Relaxed structures from a DFT study of these cases:
- an O vacancy with added H near the interface of amorphous HfO2 on amorphous InGaZn4O7
- an O vacancy near the interface of amorphous HfO2 on amorphous InGaZn4O7

They can include metastable forms and reference structures, such as a clean host or a free molecule. Learned potentials proposed many of the starting structures, and made any amorphous part.

A periodic cell (Ga11HHf40In11O156Zn44, charge +3), relaxed in r2SCAN:
263
Lattice="11 0 0 0 11 0 0 0 26.5684" pbc="T T T"
O 4.434 8.608 0.06
O 2.978 6.458 0.605
O 10.977 7.128 0.561
In 1.463 2.544 0.85
O 6.796 8.991 0.87
O 9.707 9.506 0.885
Zn 0.123 10.817 1.022
Zn 7.297 7.105 1.053
O 6.137 5.548 1.301
Zn 2.83 8.386 1.258
O 1.859 9.991 1.36
Zn 5.812 1.8 1.466
O 1.318 4.506 1.486
O 5.122 10.977 1.528
In 7.981 10.544 1.566
Zn 4.357 5.934 1.939
O 10.799 1.586 2.027
Zn 3.278 0.05 2.174
Zn 10.131 7.933 2.16
O 7.709 1.451 2.328
Zn 5.536 9.165 2.396
O 2.544 1.845 2.526
O 5.229 3.288 2.56
O 8.811 4.091 2.623
Zn 6.835 4.298 2.639
O 8.378 7.247 2.731
O 4.223 7.84 2.734
Ga 9.232 2.335 2.778
Zn 1.394 5.183 3.247
O 6.978 9.965 3.572
Zn 0.896 1.809 3.721
O 3.357 5.495 3.671
O 0.014 6.469 3.701
In 3.63 3.216 3.79
O 10.165 9.152 3.919
In 8.93 5.665 4.024
O 3.855 10.541 4.068
Zn 5.675 0.141 4.422
Ga 3.633 7.235 4.383
Zn 8.119 8.644 4.353
O 9.856 1.842 4.547
O 1.618 3.514 4.519
O 6.976 4.792 4.579
O 2.09 8.318 4.631
Ga 0.288 7.931 4.796
Zn 10 10.89 4.802
O 4.941 2.01 5.033
O 1.114 0.28 5.136
Ga 2.584 10.033 5.221
Zn 6.299 3.276 5.454
O 7.984 7.148 5.556
O 4.833 7.416 5.747
O 9.848 4.904 5.815
Zn 6.259 6.096 5.882
Zn 0.846 4.636 5.958
Zn 9.406 3.012 6.126
O 8.841 10.271 6.234
O 5.887 10.778 6.463
Ga 1.012 1.407 6.636
O 10.878 7.906 6.582
Zn 4.551 1.267 6.763
O 7.639 2.329 6.769
O 1.92 5.982 6.827
O 5.223 4.551 6.854
Zn 5.178 8.943 6.905
Ga 7.607 0.394 6.976
O 3.067 9.468 6.966
O 0.283 3.025 7.089
In 9.205 6.537 7.106
O 2.701 1.159 7.341
Zn 3.546 5.222 7.477
Zn 10.245 9.511 7.544
O 10.848 0.433 7.726
Zn 2.013 7.781 7.674
O 7.604 5.433 8.042
H 0.546 6.022 8.116
In 6.475 3.628 8.38
O 5.106 2.026 8.493
Ga 2.457 10.577 8.479
O 10.749 5.663 8.589
O 6.089 8.357 8.577
O 7.65 0.148 8.812
O 9.201 8.03 8.796
Zn 0.613 3.873 8.921
O 1.131 9.251 8.854
O 2.539 4.154 9.009
O 3.393 7.078 9.05
Zn 3.242 2.354 9.221
Ga 0.029 1.147 9.397
Zn 5.724 0.497 9.486
O 4.04 10.46 9.487
In 6.638 6.424 9.578
O 1.839 0.926 9.795
Zn 4.472 8.537 9.796
In 7.629 9.271 9.896
O 5.281 4.856 9.98
Ga 10.003 6.773 9.987
O 10.535 2.806 10.132
O 7.261 3.002 10.366
In 3.24 5.568 10.487
O 10.087 0.13 10.596
Zn 8.11 1.236 10.576
O 8.612 5.905 10.817
In 0.19 9.296 10.787
O 0.449 7.163 11.022
O 3.914 2.192 11.128
O 6.556 7.798 11.109
O 6.671 10.922 11.141
Zn 5.517 3.38 11.369
Zn 8.477 4.081 11.425
O 9.12 8.809 11.402
In 3.421 0.101 11.53
O 4.275 9.094 11.733
Zn 10.615 1.849 11.91
O 1.985 4.744 12.036
O 1.697 9.972 12.047
Zn 2.472 2.877 12.23
O 3.982 6.541 12.254
Zn 8.37 7.262 12.433
Zn 2.639 8.232 12.36
O 8.842 1.48 12.477
Zn 8.913 10.415 12.525
Ga 5.332 7.809 12.635
Zn 0.566 5.935 12.728
O 1.099 1.71 13.005
Zn 6.271 0.138 13.06
O 5.208 4.006 13.183
O 4.351 0.514 13.41
O 8.375 4.149 13.355
Zn 3.531 5.104 13.591
O 6.753 7.02 13.559
O 9.836 6.577 13.671
O 1.601 7.374 13.661
O 10.32 9.921 13.83
Zn 6.631 5.027 13.899
O 7.509 9.906 13.902
Zn 1.08 10.826 13.851
O 6.649 1.849 14.041
Ga 8.388 2.409 14.133
O 3.007 3.052 14.193
Zn 10.84 8.132 14.358
O 4.691 8.316 14.535
O 10.943 4.164 14.594
Hf 4.861 2.318 14.744
Zn 4.183 10.245 14.946
Hf 1.194 2.687 14.991
O 2.273 9.729 14.995
O 9.53 1.423 15.238
Hf 9.391 5.225 15.251
O 3.156 5.731 15.405
Hf 8.889 10.286 15.398
Hf 2.6 7.675 15.47
O 7.339 5.765 15.622
Hf 6.562 7.714 15.601
O 1.114 0.87 15.682
O 8.324 3.571 15.974
O 8.494 8.3 15.987
O 4.783 0.774 16.121
O 5.127 3.799 16.059
O 0.718 7.593 16.103
O 7.633 0.4 16.515
O 10.471 9.791 16.545
O 1.95 3.329 16.755
O 5.897 9.146 16.926
O 5.427 6.611 16.968
Hf 1.447 10.328 16.988
O 9.794 5.939 17.06
Hf 8.864 1.998 17.235
Hf 3.441 4.687 17.162
O 2.986 8.814 17.185
Hf 6.69 4.667 17.374
Hf 10.263 7.906 17.515
Hf 5.943 0.109 17.679
O 10.292 3.444 18.054
O 2.116 0.743 18.17
O 10.327 0.905 18.219
Hf 4.546 7.967 18.203
O 7.374 2.926 18.265
O 3.039 6.313 18.295
Hf 1.004 2.325 18.508
O 4.976 4.333 18.497
O 7.728 5.822 18.702
O 0.528 9.27 18.667
O 8.84 8.672 18.849
O 7.623 0.393 18.953
O 4.838 9.917 18.973
O 2.385 3.869 19.15
O 0.227 6.676 19.13
O 5.21 1.542 19.205
Hf 9.614 5.096 19.158
Hf 9.422 10.605 19.593
O 5.693 7.434 19.816
Hf 4.262 3.282 20.086
Hf 1.849 5.695 20.081
Hf 7.284 2.04 20.329
Hf 7.733 7.708 20.262
O 8.702 3.665 20.388
O 0.7 2.045 20.49
Hf 1.211 8.901 20.482
Hf 4.455 0.037 20.564
O 2.787 7.581 20.618
O 2.493 10.403 20.635
O 10.996 4.68 20.733
O 9.067 1.168 20.812
O 9.03 6.412 20.904
O 5.962 3.473 21.09
O 10.941 10.414 21.052
O 3.43 1.739 21.186
O 3.578 4.984 21.187
O 8.426 9.533 21.239
O 6.262 0.546 21.412
Hf 10.082 2.78 21.571
Hf 4.753 7.406 21.67
Hf 1.655 0.835 21.878
O 4.789 9.475 21.861
O 0.018 7.985 22.031
O 6.783 7.999 22.128
O 1.439 5.931 22.299
Hf 10.233 5.922 22.473
O 7.881 2.553 22.645
O 5.78 5.912 22.628
Hf 6.671 10.044 22.695
O 10.874 1.178 22.946
O 1.73 3.164 22.884
Hf 9.982 9.893 22.87
Hf 6.574 4.093 22.975
O 1.6 9.721 23.014
Hf 2.934 4.616 23.115
O 10.339 3.973 23.216
O 8.307 5.499 23.422
O 3.62 7.362 23.354
Hf 1.581 7.69 23.472
O 8.35 10.903 23.533
O 4.641 3.493 23.615
O 2.412 0.976 23.81
O 8.908 8.273 23.756
Hf 7.162 7.098 24.074
O 5.761 0.609 24.208
Hf 0.541 2.475 24.51
O 10.987 6.728 24.481
O 6.128 8.916 24.469
Hf 7.782 1.513 24.635
O 2.465 5.697 24.794
O 10.79 9.726 24.79
Hf 4.092 1.895 24.856
Zn 9.159 4.155 24.906
O 7.212 3.583 24.96
Hf 1.866 10.431 25.043
O 9.566 2.106 25.11
O 5.656 6.113 25.226
O 2.154 8.402 25.301
Hf 3.962 7.136 25.424
O 2.413 2.949 25.566
Hf 9.877 8.116 25.648
O 3.7 0.04 25.765
O 0.001 4.114 25.759
O 8.214 7.021 25.896
Hf 5.591 10.197 26.016
O 0.839 0.921 26.061
Zn 5.931 4.399 26.243
O 7.303 0.399 26.296
O 5.134 2.609 26.381
Hf 1.114 5.661 26.384

A periodic cell (Ga11HHf40In11O156Zn44, charge +3), relaxed in HSE06:
263
Lattice="11 0 0 0 11 0 0 0 26.5684" pbc="T T T"
O 4.43 8.597 0.06
O 2.971 6.451 0.591
O 10.969 7.118 0.576
In 1.492 2.533 0.831
O 6.793 8.958 0.887
O 9.704 9.495 0.916
Zn 0.126 10.812 1.016
Zn 7.323 7.076 1.077
O 6.134 5.533 1.302
Zn 2.83 8.376 1.269
O 1.865 9.989 1.336
Zn 5.841 1.765 1.451
O 1.322 4.485 1.455
O 5.139 10.942 1.54
In 7.967 10.502 1.582
Zn 4.362 5.959 1.936
O 10.832 1.579 2.015
Zn 3.288 0.032 2.172
Zn 10.116 7.914 2.19
O 7.753 1.397 2.335
Zn 5.54 9.118 2.422
O 2.583 1.842 2.478
O 5.299 3.227 2.583
O 8.844 4.054 2.64
Zn 6.869 4.291 2.621
Ga 9.262 2.3 2.774
O 8.385 7.196 2.782
O 4.189 7.825 2.759
Zn 1.419 5.13 3.224
O 3.385 5.449 3.637
O 6.985 9.896 3.6
Zn 0.937 1.775 3.688
O 0.044 6.411 3.733
In 3.668 3.183 3.757
In 8.977 5.62 4.048
O 10.172 9.085 3.965
O 3.841 10.563 4.085
Zn 5.676 0.089 4.428
Ga 3.582 7.172 4.412
O 9.878 1.799 4.537
O 1.661 3.464 4.484
Zn 8.149 8.612 4.458
O 7.016 4.777 4.556
O 2.085 8.316 4.594
Ga 0.312 7.875 4.819
Zn 10.018 10.85 4.819
O 4.962 2.021 5.039
O 1.109 0.244 5.093
Ga 2.585 10.006 5.229
Zn 6.361 3.247 5.428
O 8.063 7.077 5.671
O 4.869 7.423 5.684
O 9.887 4.85 5.823
Zn 6.286 6.124 5.769
Zn 0.911 4.63 5.927
Zn 9.442 2.957 6.111
O 8.811 10.202 6.21
O 2.118 6.002 6.516
O 5.871 10.73 6.464
Ga 1.011 1.387 6.577
O 10.945 7.862 6.623
Zn 4.525 1.218 6.719
O 7.653 2.269 6.739
O 5.326 4.635 6.855
Zn 5.138 8.895 6.923
Ga 7.595 0.343 6.962
O 3.038 9.407 6.969
O 0.346 3.019 7.066
O 2.681 1.065 7.249
In 9.32 6.426 7.194
Zn 3.613 5.3 7.445
O 10.759 0.474 7.625
Zn 1.868 7.674 7.628
Zn 10.214 9.479 7.554
O 7.782 5.207 8.341
In 6.361 3.588 8.355
Ga 2.418 10.566 8.447
O 5.034 1.995 8.455
O 6.047 8.267 8.626
O 7.591 0.087 8.794
Zn 0.712 4.087 8.77
O 10.482 5.552 8.779
O 9.177 8.053 8.825
O 1.049 9.315 8.839
O 2.619 4.19 8.95
O 3.288 7.064 9.03
Zn 3.213 2.354 9.228
Ga 10.981 1.247 9.259
Zn 5.7 0.476 9.444
O 3.985 10.462 9.486
O 1.772 1.014 9.683
In 6.68 6.393 9.667
Zn 8.928 4.219 9.824
Zn 4.392 8.517 9.751
In 7.605 9.266 9.909
O 10.486 2.925 9.986
O 5.275 4.873 9.993
Ga 10.028 6.836 10.038
O 7.311 3.008 10.223
O 10.074 0.275 10.531
In 3.247 5.57 10.479
Zn 8.071 1.262 10.618
In 0.159 9.428 10.765
O 8.676 5.891 10.933
O 3.926 2.192 11.13
O 0.462 7.307 11.063
O 6.634 10.959 11.142
O 6.608 7.799 11.163
Zn 5.611 3.413 11.364
O 9.121 8.905 11.41
In 3.485 0.101 11.538
O 4.253 9.073 11.699
Zn 10.583 1.914 11.808
O 1.972 4.767 12.007
O 1.7 10.061 12.011
Zn 2.475 2.888 12.224
O 3.974 6.549 12.243
Zn 2.573 8.262 12.288
Zn 8.361 7.29 12.446
O 8.852 1.498 12.508
H 8.639 4.484 12.613
Ga 5.306 7.819 12.644
Zn 8.912 10.45 12.584
Zn 0.566 6.005 12.699
O 1.03 1.797 12.98
Zn 6.294 0.185 13.077
O 5.208 4.023 13.171
O 4.371 0.532 13.418
O 8.332 4.231 13.493
Zn 3.506 5.119 13.58
O 6.724 7.051 13.596
O 9.832 6.597 13.701
O 1.606 7.417 13.652
Zn 1.07 10.884 13.835
O 10.323 9.953 13.874
O 6.655 1.908 14.049
Zn 6.534 5.089 13.987
O 7.512 9.962 13.953
Ga 8.404 2.398 14.139
O 2.997 3.073 14.187
Zn 10.84 8.157 14.375
O 4.682 8.351 14.537
O 10.895 4.181 14.639
Hf 4.855 2.35 14.743
Hf 1.175 2.722 14.986
O 2.267 9.772 14.985
Zn 4.18 10.279 14.965
O 9.526 1.46 15.27
Hf 9.397 5.287 15.329
O 3.148 5.765 15.404
Hf 2.616 7.716 15.44
Hf 8.9 10.31 15.451
Hf 6.569 7.76 15.623
O 1.114 0.905 15.667
O 7.345 5.812 15.666
O 8.317 3.622 15.994
O 5.119 3.847 16.042
O 8.504 8.332 15.998
O 4.796 0.816 16.124
O 0.731 7.627 16.104
O 7.649 0.432 16.564
O 10.486 9.825 16.593
O 1.934 3.367 16.749
O 5.901 9.182 16.941
O 5.421 6.649 16.974
Hf 1.466 10.354 16.975
O 9.811 5.987 17.133
Hf 8.864 2.054 17.248
Hf 3.422 4.724 17.166
O 3.011 8.838 17.152
Hf 6.677 4.686 17.396
Hf 10.327 7.939 17.568
Hf 5.939 0.142 17.7
O 10.287 3.481 18.059
O 2.099 0.781 18.158
Hf 4.544 7.994 18.208
O 10.292 0.945 18.252
O 7.35 2.929 18.271
O 3.043 6.34 18.322
Hf 0.989 2.353 18.515
O 4.953 4.339 18.487
O 7.712 5.822 18.721
O 0.615 9.274 18.662
O 8.878 8.685 18.882
O 7.58 0.381 19.008
O 4.814 9.947 18.974
O 2.374 3.892 19.147
O 5.2 1.556 19.224
Hf 9.6 5.122 19.191
O 0.245 6.718 19.181
Hf 9.392 10.637 19.618
O 5.695 7.477 19.829
Hf 4.248 3.293 20.087
Hf 1.847 5.709 20.107
Hf 7.733 7.736 20.284
Hf 7.264 2.049 20.355
O 8.699 3.665 20.388
O 0.682 2.058 20.494
Hf 1.209 8.913 20.505
Hf 4.447 0.05 20.579
O 10.983 4.696 20.744
O 2.776 7.584 20.667
O 2.489 10.417 20.671
O 9.046 1.181 20.84
O 9.017 6.422 20.915
O 5.947 3.49 21.092
O 10.92 10.408 21.055
O 3.417 1.754 21.177
O 3.551 4.96 21.209
O 8.407 9.547 21.257
O 6.239 0.564 21.441
Hf 10.071 2.788 21.579
Hf 4.757 7.427 21.689
Hf 1.645 0.86 21.888
O 4.797 9.486 21.87
O 0.012 7.971 22.042
O 6.784 8.007 22.147
O 1.43 5.914 22.316
Hf 10.222 5.929 22.485
O 7.857 2.563 22.65
O 5.777 5.924 22.633
Hf 6.672 10.054 22.71
O 1.702 3.124 22.878
Hf 9.993 9.888 22.895
O 10.867 1.175 22.956
Hf 6.556 4.102 22.982
O 1.544 9.711 23.022
Hf 2.902 4.58 23.127
O 10.324 3.978 23.217
O 8.299 5.506 23.428
O 3.622 7.383 23.364
Hf 1.581 7.677 23.474
O 8.352 10.905 23.549
O 4.626 3.49 23.617
O 2.447 0.94 23.796
O 8.915 8.276 23.776
Hf 7.163 7.105 24.091
O 5.766 0.606 24.222
Hf 0.513 2.474 24.522
O 10.988 6.732 24.492
O 6.137 8.922 24.478
Hf 7.768 1.508 24.647
O 2.459 5.701 24.783
O 10.784 9.731 24.823
Hf 4.095 1.877 24.855
Zn 9.143 4.157 24.906
O 7.197 3.579 24.958
Hf 1.868 10.425 25.043
O 9.547 2.115 25.12
O 5.653 6.116 25.227
O 2.153 8.4 25.295
Hf 3.955 7.132 25.423
O 2.407 2.946 25.534
O 10.995 4.121 25.745
Hf 9.881 8.114 25.666
O 3.704 0.035 25.773
O 8.222 7.014 25.906
O 0.844 0.928 26.048
Hf 5.589 10.183 26.039
Zn 5.915 4.392 26.241
O 7.298 0.388 26.313
O 5.124 2.597 26.382
Hf 1.107 5.66 26.377

A periodic cell (Ga11HHf40In11O156Zn44, charge +3), relaxed in HSE06:
263
Lattice="11 0 0 0 11 0 0 0 26.5684" pbc="T T T"
O 4.434 8.588 0.066
O 2.978 6.444 0.595
O 10.98 7.115 0.562
In 1.478 2.535 0.842
O 6.791 8.963 0.89
O 9.707 9.495 0.9
Zn 0.13 10.808 1.025
Zn 7.316 7.077 1.066
O 6.132 5.532 1.303
Zn 2.844 8.369 1.285
O 1.87 9.98 1.329
Zn 5.84 1.766 1.466
O 1.321 4.487 1.476
O 5.129 10.946 1.537
In 7.975 10.504 1.58
O 10.825 1.581 2.027
Zn 4.361 5.95 1.951
Zn 3.28 0.032 2.183
Zn 10.126 7.914 2.171
O 7.754 1.402 2.327
Zn 5.535 9.124 2.426
O 2.568 1.842 2.494
O 5.281 3.236 2.582
O 8.827 4.065 2.635
Zn 6.849 4.302 2.648
O 8.391 7.211 2.749
Ga 9.254 2.314 2.78
O 4.199 7.816 2.776
Zn 1.416 5.14 3.249
O 6.974 9.92 3.592
Zn 0.927 1.786 3.706
O 3.381 5.447 3.656
O 0.04 6.438 3.718
In 3.658 3.179 3.768
O 10.175 9.13 3.934
In 8.96 5.638 4.033
O 3.83 10.549 4.088
Zn 5.659 0.093 4.443
Ga 3.609 7.168 4.441
Zn 8.14 8.625 4.405
O 9.872 1.827 4.548
O 1.659 3.463 4.535
O 7.011 4.783 4.583
O 2.101 8.315 4.611
Ga 0.31 7.916 4.787
Zn 10.013 10.878 4.827
O 4.954 2.001 5.032
O 1.109 0.272 5.13
Ga 2.575 10.014 5.247
Zn 6.33 3.254 5.441
O 8.083 7.104 5.597
O 4.895 7.403 5.719
O 9.881 4.856 5.798
Zn 6.324 6.095 5.891
Zn 0.87 4.657 5.967
Zn 9.435 2.974 6.138
O 8.796 10.236 6.211
O 2.159 5.984 6.528
O 5.854 10.754 6.48
Ga 1.003 1.454 6.594
O 10.945 7.918 6.587
Zn 4.545 1.276 6.759
O 7.65 2.297 6.785
O 5.281 4.479 6.83
Zn 5.088 8.918 6.925
Ga 7.579 0.363 6.973
O 3.018 9.433 6.994
O 0.335 3.079 7.149
In 9.302 6.46 7.139
O 2.682 1.132 7.276
Zn 3.533 4.976 7.308
Zn 10.197 9.544 7.531
O 10.686 0.597 7.607
Zn 1.767 7.614 7.637
O 7.585 5.436 8.069
In 6.495 3.612 8.38
Ga 2.368 10.613 8.442
O 5.067 2.051 8.5
O 10.697 5.827 8.611
O 5.88 8.297 8.668
O 7.539 0.101 8.803
O 9.076 8.113 8.785
O 0.943 9.414 8.768
Zn 0.577 4.166 8.9
O 2.565 4.197 8.962
Ga 10.922 1.411 9.229
Zn 3.181 2.354 9.226
O 2.817 7.264 9.438
Zn 5.645 0.484 9.459
O 3.91 10.501 9.523
In 6.672 6.434 9.609
O 1.692 1.056 9.676
Zn 4.266 8.545 9.789
Ga 9.956 6.859 9.914
In 7.555 9.279 9.91
O 5.282 4.895 9.98
O 10.468 3.018 10.165
H 1.282 7.334 10.202
O 10.005 0.354 10.443
O 7.276 3.014 10.358
In 3.277 5.522 10.496
Zn 8.056 1.214 10.59
In 0.121 9.59 10.693
O 0.505 7.435 10.821
O 8.665 5.964 10.864
O 3.895 2.169 11.131
O 6.597 10.935 11.147
O 6.628 7.801 11.151
Zn 8.701 4.061 11.269
Zn 5.537 3.365 11.353
O 9.165 8.91 11.379
In 3.478 0.081 11.581
Zn 10.598 1.834 11.831
O 4.242 9.062 11.75
O 2.012 4.724 12.042
O 1.678 10.03 11.991
Zn 2.464 2.852 12.245
O 4.013 6.51 12.259
Zn 2.562 8.218 12.291
Zn 8.393 7.278 12.425
O 8.844 1.395 12.499
Ga 5.328 7.793 12.631
Zn 8.884 10.384 12.61
O 1.036 1.745 13.008
Zn 6.307 0.155 13.09
O 5.251 3.977 13.186
Zn 0.669 5.62 13.185
O 8.452 4.109 13.277
O 4.383 0.512 13.434
Zn 3.62 5.085 13.607
O 6.755 7.016 13.559
O 1.594 7.329 13.629
O 9.824 6.594 13.705
Zn 6.724 5.012 13.816
Zn 1.076 10.844 13.841
O 10.325 9.927 13.885
O 7.498 9.899 13.979
O 6.679 1.851 14.088
Ga 8.419 2.397 14.083
O 3.006 3.011 14.208
Zn 10.861 8.127 14.34
O 4.707 8.308 14.54
O 0.047 4.282 14.563
Hf 4.879 2.313 14.759
O 2.289 9.719 14.938
Hf 1.192 2.67 15.003
Zn 4.202 10.239 14.968
O 9.572 1.487 15.245
Hf 9.377 5.255 15.277
O 3.143 5.722 15.403
Hf 2.646 7.684 15.423
Hf 8.919 10.279 15.462
O 7.357 5.773 15.599
Hf 6.594 7.727 15.59
O 1.149 0.852 15.671
O 8.341 3.614 15.975
O 8.527 8.312 16.003
O 4.81 0.771 16.13
O 5.105 3.804 16.062
O 0.763 7.657 16.094
O 7.688 0.417 16.567
O 10.491 9.823 16.623
O 1.939 3.319 16.755
O 5.939 9.148 16.937
O 9.833 5.963 17.05
O 5.462 6.617 16.955
Hf 1.491 10.293 16.971
O 3.063 8.812 17.116
Hf 8.89 2.046 17.219
Hf 3.428 4.687 17.177
Hf 6.686 4.66 17.359
Hf 10.335 7.903 17.548
Hf 5.961 0.106 17.697
O 10.317 3.466 18.025
O 2.09 0.73 18.16
O 7.36 2.892 18.238
Hf 4.584 7.963 18.192
O 10.289 0.941 18.267
O 3.066 6.323 18.312
Hf 0.995 2.313 18.524
O 4.973 4.33 18.491
O 7.746 5.782 18.665
O 0.672 9.201 18.651
O 8.912 8.659 18.887
O 7.57 0.333 19.023
O 4.823 9.922 18.965
O 2.387 3.874 19.138
O 0.232 6.639 19.13
O 5.211 1.54 19.216
Hf 9.615 5.09 19.163
Hf 9.39 10.621 19.617
O 5.722 7.456 19.824
Hf 4.265 3.285 20.088
Hf 1.848 5.689 20.101
Hf 7.27 2.03 20.336
Hf 7.754 7.734 20.296
O 8.712 3.632 20.355
O 0.685 2.05 20.501
Hf 1.235 8.92 20.515
Hf 4.461 0.041 20.569
O 10.984 4.678 20.746
O 2.778 7.565 20.663
O 2.504 10.422 20.674
O 9.042 1.158 20.844
O 9.016 6.394 20.903
O 10.927 10.401 21.043
O 5.965 3.473 21.09
O 3.432 1.746 21.174
O 3.56 4.948 21.201
O 8.419 9.531 21.257
O 6.242 0.56 21.445
Hf 10.06 2.771 21.587
Hf 4.767 7.412 21.682
Hf 1.658 0.862 21.893
O 4.803 9.473 21.86
O 0.023 7.958 22.028
O 6.788 8.003 22.151
O 1.438 5.9 22.309
Hf 10.232 5.914 22.475
O 7.888 2.567 22.646
O 5.789 5.91 22.622
Hf 6.667 10.053 22.722
O 1.723 3.117 22.886
Hf 9.998 9.882 22.887
O 10.876 1.166 22.955
Hf 6.569 4.091 22.981
O 1.556 9.701 23.011
Hf 2.918 4.579 23.126
O 10.337 3.967 23.219
O 8.309 5.498 23.427
O 3.631 7.357 23.357
Hf 1.589 7.665 23.467
O 8.358 10.899 23.544
O 4.637 3.482 23.618
O 2.442 0.937 23.805
O 8.92 8.272 23.769
Hf 7.169 7.097 24.088
O 5.775 0.596 24.219
Hf 0.528 2.463 24.525
O 10.994 6.725 24.481
O 6.135 8.912 24.481
Hf 7.778 1.499 24.652
O 2.466 5.69 24.787
O 10.795 9.723 24.812
Hf 4.1 1.875 24.864
Zn 9.156 4.147 24.904
O 7.208 3.57 24.956
Hf 1.872 10.416 25.047
O 9.559 2.105 25.12
O 5.659 6.107 25.22
O 2.166 8.392 25.283
Hf 3.961 7.124 25.425
O 2.417 2.935 25.552
Hf 9.887 8.108 25.657
O 3.711 0.026 25.766
O 0.008 4.107 25.754
O 8.225 7.015 25.9
Hf 5.593 10.177 26.045
O 0.849 0.919 26.055
Zn 5.928 4.386 26.245
O 7.307 0.378 26.309
O 5.141 2.588 26.383
Hf 1.118 5.651 26.385
